Relaxed structures: C2/m CuAl(11-2) on P4/nmm InBi(102)

3 cells of CuAl(11-2) on 3 of InBi(102), with [021] along [20-1]; the film is strained by +4.4% and −4.5% in the plane and +0.3% along its normal. The learned potential PET-MAD placed the film on the substrate, for up to three pairs of terminations. DFT then relaxed up to 6 Å on each side of the interface, with the rest of the substrate held and the rest of the film rigid, and the same atoms of each slab alone.

The interface (75 Al, 36 Bi, 75 Cu and 36 In atoms), relaxed in r2SCAN+rVV10:
222
Lattice="0 11.0201 0 -14.602 0 0 0 0 40.32" pbc="T T F"
Bi -12.178 1.462 7.14
Bi -7.311 1.462 7.14
Bi -2.444 1.462 7.14
In -12.171 9.543 7.764
In -7.304 9.543 7.764
In -2.437 9.543 7.764
In -9.742 0.654 8.751
In -4.874 0.654 8.751
In -0.007 0.654 8.751
Bi -9.741 8.648 9.225
Bi -4.873 8.648 9.225
Bi -0.006 8.648 9.225
Bi -12.187 5.752 9.31
Bi -7.32 5.752 9.31
Bi -2.453 5.752 9.31
In -12.165 2.772 9.894
In -7.298 2.772 9.894
In -2.431 2.772 9.894
In -9.747 4.87 10.919
In -4.88 4.87 10.919
In -0.012 4.87 10.919
Bi -14.594 1.83 11.54
Bi -9.726 1.83 11.54
Bi -4.859 1.83 11.54
Bi -12.17 9.985 11.467
Bi -7.303 9.985 11.467
Bi -2.436 9.985 11.467
In -12.168 6.969 12.083
In -7.301 6.969 12.083
In -2.434 6.969 12.083
In -9.735 9.141 13.186
In -4.867 9.141 13.186
In 0 9.141 13.186
Bi -9.735 6.102 13.721
Bi -4.867 6.102 13.721
Bi 0 6.102 13.721
Bi -12.168 3.31 13.792
Bi -7.301 3.31 13.792
Bi -2.434 3.31 13.792
In -12.168 0.271 14.327
In -7.301 0.271 14.327
In -2.434 0.271 14.327
In -0.027 2.516 15.505
In -4.893 2.514 15.598
In -9.791 2.498 15.74
Bi -12.13 7.779 15.994
Bi -14.502 10.515 15.984
Bi -4.867 10.46 15.99
Bi -2.784 7.645 16.057
Bi -9.799 10.432 16.051
In -12.266 4.78 16.32
Bi -7.735 7.176 16.582
In -2.643 4.457 16.775
In -7.327 3.993 16.909
In -0.136 6.628 17.17
In -5.018 6.86 17.913
Bi -2.483 1.209 17.997
Bi -7.397 0.65 18.12
In -10.299 6.531 18.107
Bi -14.534 3.816 18.29
In -1.655 9.384 18.323
Bi -11.197 3.675 18.987
In -12.535 0.152 19.108
Bi -4.588 4.216 19.233
In -7.343 8.82 19.174
In -4.921 1.048 19.623
Bi -13.918 8.16 19.644
Bi -7.866 4.823 20.012
Bi -4.08 8.914 20.088
In -8.95 1.885 20.218
Bi -10.624 8.647 20.318
In -0.902 1.401 20.469
Cu -13.196 1.031 21.57
Al -12.323 3.594 21.598
Cu -3.369 4.691 21.581
Cu -8.296 8.43 21.606
Al -0.995 4.782 21.711
Al -2.555 7.059 21.709
Al -7.333 10.851 21.692
Al -14.542 9.919 21.832
Al -9.673 6.317 21.898
Al -4.732 2.637 21.968
Cu -9.792 3.696 22.045
Cu -0.136 7.25 22.023
Cu -4.897 10.997 22.04
Al -10.963 1.254 22.135
Al -6.039 8.438 22.11
Cu -2.239 2.594 22.427
Cu -7.199 6.216 22.383
Cu -12.017 9.927 22.4
Al -2.428 0.007 22.531
Al -12.289 7.29 22.466
Al -7.208 3.659 22.568
Cu -8.743 1.46 22.942
Al -4.804 6.056 22.91
Al -14.402 2.579 22.968
Cu -13.646 5.149 22.953
Cu -3.88 8.841 22.97
Al -9.546 9.932 22.986
Cu -11.268 5.193 23.399
Cu -1.523 8.82 23.429
Cu -6.379 1.506 23.463
Cu -8.929 5.134 24.03
Cu -13.776 8.807 23.997
Al -12.993 0.427 24.064
Cu -4.034 1.414 24.05
Al -3.196 4.137 24.053
Al -8.106 7.783 24.059
Al -10.338 3.025 24.378
Al -0.586 6.658 24.364
Al -5.471 10.333 24.371
Cu -10.523 0.459 24.566
Cu -0.776 4.105 24.578
Cu -5.619 7.765 24.572
Al -1.835 1.704 24.741
Al -11.57 9.022 24.708
Al -6.737 5.388 24.752
Cu -7.825 2.957 24.916
Cu -12.672 6.626 24.903
Cu -2.935 10.283 24.911
Al -3.113 7.69 25.031
Al -7.967 0.383 25.066
Al -12.835 4.066 25.054
Al -5.342 2.956 25.423
Al -10.221 6.615 25.439
Al -0.49 10.287 25.42
Cu -14.251 1.926 25.496
Cu -4.534 5.569 25.473
Cu -9.396 9.271 25.487
Cu -11.9 1.94 26.009
Cu -2.166 5.613 25.998
Cu -7.034 9.274 25.998
Cu -9.552 1.926 26.546
Cu -14.417 5.588 26.546
Cu -4.681 9.259 26.543
Al -3.859 0.846 26.577
Al -8.733 4.522 26.588
Al -13.597 8.203 26.558
Al -1.246 3.474 26.961
Al -6.114 7.148 26.961
Al -10.981 10.821 26.961
Cu -1.361 0.876 27.115
Cu -6.228 4.55 27.115
Cu -11.096 8.223 27.115
Al -7.35 2.132 27.276
Al -12.217 5.806 27.276
Al -2.483 9.479 27.276
Cu -13.343 3.388 27.438
Cu -3.608 7.061 27.438
Cu -8.476 10.735 27.438
Al -13.457 0.791 27.593
Al -3.723 4.464 27.593
Al -8.59 8.137 27.593
Cu -5.165 2.343 27.997
Al -10.864 3.39 27.963
Cu -10.032 6.016 27.997
Al -1.129 7.063 27.963
Cu -0.297 9.689 27.997
Al -5.996 10.736 27.963
Cu -2.802 2.333 28.51
Cu -7.67 6.006 28.51
Cu -12.537 9.679 28.51
Cu -0.427 2.33 29.038
Cu -5.295 6.004 29.038
Cu -10.162 9.677 29.038
Al -9.357 1.306 29.119
Al -14.224 4.979 29.119
Al -4.489 8.652 29.119
Al -1.872 0.226 29.501
Al -6.739 3.899 29.501
Al -11.607 7.573 29.501
Cu -6.887 1.286 29.616
Cu -11.755 4.96 29.616
Cu -2.02 8.633 29.616
Al -12.854 2.577 29.816
Al -3.12 6.25 29.816
Al -7.987 9.924 29.816
Cu -13.949 0.139 29.94
Cu -4.214 3.812 29.94
Cu -9.081 7.485 29.94
Al -4.358 1.238 30.114
Al -9.226 4.911 30.114
Al -14.093 8.585 30.114
Al -11.503 0.134 30.414
Al -1.768 3.807 30.414
Al -6.635 7.48 30.414
Cu -10.652 2.784 30.512
Cu -0.918 6.458 30.512
Cu -5.785 10.131 30.512
Cu -8.308 2.727 31.087
Cu -13.175 6.4 31.087
Cu -3.441 10.074 31.087
Al -0.231 1.69 31.583
Cu -5.941 2.746 31.562
Al -5.098 5.363 31.583
Cu -10.808 6.419 31.562
Al -9.966 9.036 31.583
Cu -1.074 10.092 31.562
Al -7.258 0.639 32.078
Cu -12.383 1.655 32.129
Al -12.125 4.312 32.078
Cu -2.648 5.328 32.129
Al -2.39 7.986 32.078
Cu -7.516 9.001 32.129
Cu -4.853 0.632 32.451
Al -3.857 3.092 32.504
Cu -9.72 4.306 32.451
Al -8.724 6.765 32.504
Cu -14.587 7.979 32.451
Al -13.591 10.439 32.504
Al -2.469 0.803 32.628
Al -7.336 4.476 32.628
Al -12.203 8.149 32.628
Al -9.929 1.683 32.683
Al -0.195 5.357 32.683
Al -5.062 9.03 32.683
Cu -1.569 3.217 32.873
Cu -6.436 6.89 32.873
Cu -11.304 10.564 32.873
Cu -13.838 3.203 33.266
Cu -4.103 6.877 33.266
Cu -8.971 10.55 33.266

The strained slab of C2/m CuAl(11-2) alone (75 Al and 75 Cu atoms), relaxed in r2SCAN+rVV10:
150
Lattice="0 11.0201 0 -14.602 0 0 0 0 25.6" pbc="T T F"
Cu -13.117 0.987 7.019
Cu -3.379 4.665 7.019
Cu -8.247 8.337 7.02
Al -10.775 1.103 7.217
Al -1.037 4.773 7.217
Al -5.904 8.448 7.216
Al -4.794 2.643 7.307
Al -12.261 3.376 7.267
Al -9.658 6.308 7.303
Al -2.522 7.05 7.267
Al -14.523 9.974 7.3
Al -7.386 10.724 7.265
Cu -9.791 3.601 7.415
Cu -0.052 7.277 7.415
Cu -4.916 10.953 7.417
Cu -2.347 2.534 7.685
Cu -7.212 6.209 7.686
Cu -12.077 9.881 7.685
Al -7.323 3.661 7.785
Al -12.186 7.334 7.784
Al -2.446 11.008 7.788
Al -14.577 2.415 8.211
Al -4.84 6.092 8.21
Al -9.704 9.772 8.21
Cu -8.745 1.502 8.273
Cu -13.612 5.18 8.275
Cu -3.876 8.853 8.274
Cu -6.39 1.477 8.743
Cu -11.257 5.149 8.743
Cu -1.521 8.822 8.745
Al -12.939 0.418 9.444
Cu -4.064 1.407 9.387
Al -3.202 4.096 9.444
Cu -8.932 5.08 9.388
Al -8.072 7.769 9.444
Cu -13.798 8.755 9.39
Al -10.338 2.96 9.716
Al -0.602 6.633 9.716
Al -5.47 10.306 9.715
Cu -10.502 0.416 9.879
Cu -0.766 4.088 9.878
Cu -5.634 7.762 9.877
Al -1.861 1.667 10.043
Al -6.727 5.339 10.04
Al -11.592 9.011 10.038
Cu -7.81 2.928 10.226
Cu -12.676 6.602 10.226
Cu -2.942 10.275 10.226
Al -7.983 0.348 10.353
Al -12.851 4.022 10.353
Al -3.117 7.695 10.352
Al -5.362 2.929 10.735
Al -10.229 6.601 10.736
Al -0.495 10.276 10.736
Cu -14.274 1.904 10.801
Cu -4.54 5.578 10.802
Cu -9.407 9.252 10.803
Cu -11.909 1.91 11.35
Cu -2.174 5.584 11.35
Cu -7.041 9.257 11.35
Al -3.864 0.825 11.902
Cu -9.555 1.881 11.861
Al -8.73 4.499 11.903
Cu -14.422 5.554 11.861
Al -13.597 8.173 11.902
Cu -4.688 9.228 11.861
Al -1.254 3.444 12.276
Al -6.122 7.118 12.276
Al -10.989 10.791 12.276
Cu -1.369 0.846 12.43
Cu -6.236 4.52 12.43
Cu -11.104 8.193 12.43
Al -7.358 2.102 12.591
Al -12.225 5.776 12.591
Al -2.49 9.449 12.591
Cu -13.351 3.358 12.753
Cu -3.616 7.032 12.753
Cu -8.483 10.705 12.753
Al -13.465 0.761 12.908
Al -3.73 4.434 12.908
Al -8.598 8.107 12.908
Cu -5.172 2.313 13.312
Al -10.871 3.36 13.278
Cu -10.04 5.986 13.312
Al -1.137 7.033 13.278
Cu -0.305 9.66 13.312
Al -6.004 10.706 13.278
Cu -2.81 2.303 13.825
Cu -7.677 5.976 13.825
Cu -12.545 9.65 13.825
Al -9.364 1.276 14.434
Cu -0.435 2.3 14.353
Al -14.232 4.949 14.434
Cu -5.302 5.974 14.353
Al -4.497 8.623 14.434
Cu -10.17 9.647 14.353
Al -1.88 0.196 14.816
Al -6.747 3.869 14.816
Al -11.614 7.543 14.816
Cu -6.895 1.256 14.931
Cu -11.762 4.93 14.931
Cu -2.028 8.603 14.931
Al -12.862 2.547 15.13
Al -3.127 6.221 15.13
Al -7.995 9.894 15.13
Cu -13.956 0.109 15.255
Cu -4.222 3.782 15.255
Cu -9.089 7.455 15.255
Al -4.366 1.208 15.429
Al -9.233 4.881 15.429
Al -14.101 8.555 15.429
Al -11.51 0.104 15.729
Al -1.776 3.777 15.729
Al -6.643 7.45 15.729
Cu -10.66 2.755 15.827
Cu -0.925 6.428 15.827
Cu -5.793 10.101 15.827
Cu -8.316 2.697 16.401
Cu -13.183 6.37 16.401
Cu -3.448 10.044 16.401
Al -0.239 1.66 16.898
Cu -5.949 2.716 16.877
Al -5.106 5.333 16.898
Cu -10.816 6.389 16.877
Al -9.973 9.006 16.898
Cu -1.081 10.062 16.877
Al -7.265 0.609 17.393
Cu -12.391 1.625 17.444
Al -12.132 4.282 17.393
Cu -2.656 5.298 17.444
Al -2.398 7.956 17.393
Cu -7.523 8.972 17.444
Cu -4.861 0.603 17.766
Al -3.864 3.062 17.819
Cu -9.728 4.276 17.766
Al -8.731 6.736 17.819
Cu -14.595 7.949 17.766
Al -13.599 10.409 17.819
Al -2.476 0.773 17.943
Al -7.343 4.446 17.943
Al -12.211 8.12 17.943
Al -9.937 1.653 17.998
Al -0.202 5.327 17.998
Al -5.07 9 17.998
Cu -1.577 3.187 18.188
Cu -6.444 6.861 18.188
Cu -11.311 10.534 18.188
Cu -13.846 3.174 18.58
Cu -4.111 6.847 18.58
Cu -8.978 10.52 18.58
